Relaxed crystal structures

Sc6AuZn5 (Cmmm), relaxed in r2SCAN:
{"group": "Cmmm", "cell": {"a": 4.729, "b": 14.184, "c": 6.654}, "sites": [["Sc", "4k", 0, 0, 0.2508], ["Sc", "8n", 0, 0.3331, 0.2516], ["Au", "2b", 0.5, 0, 0], ["Zn", "2c", 0.5, 0, 0.5], ["Zn", "4i", 0, 0.1712, 0], ["Zn", "4j", 0, 0.1673, 0.5]]}

Sc6Ru5Zn (Immm), relaxed in r2SCAN:
{"group": "Immm", "cell": {"a": 4.549, "b": 6.442, "c": 13.559}, "sites": [["Sc", "4g", 0, 0.2379, 0], ["Sc", "8l", 0, 0.2564, 0.329], ["Ru", "2b", 0, 0.5, 0.5], ["Ru", "4i", 0, 0, 0.1671], ["Ru", "4j", 0.5, 0, 0.3374], ["Zn", "2c", 0.5, 0.5, 0]]}

Sc6Au5Zn (Cmmm), relaxed in r2SCAN:
{"group": "Cmmm", "cell": {"a": 4.745, "b": 14.465, "c": 6.738}, "sites": [["Sc", "4k", 0, 0, 0.2438], ["Sc", "8n", 0, 0.3328, 0.2545], ["Au", "2b", 0.5, 0, 0], ["Au", "4i", 0, 0.1738, 0], ["Au", "4j", 0, 0.1492, 0.5], ["Zn", "2c", 0.5, 0, 0.5]]}
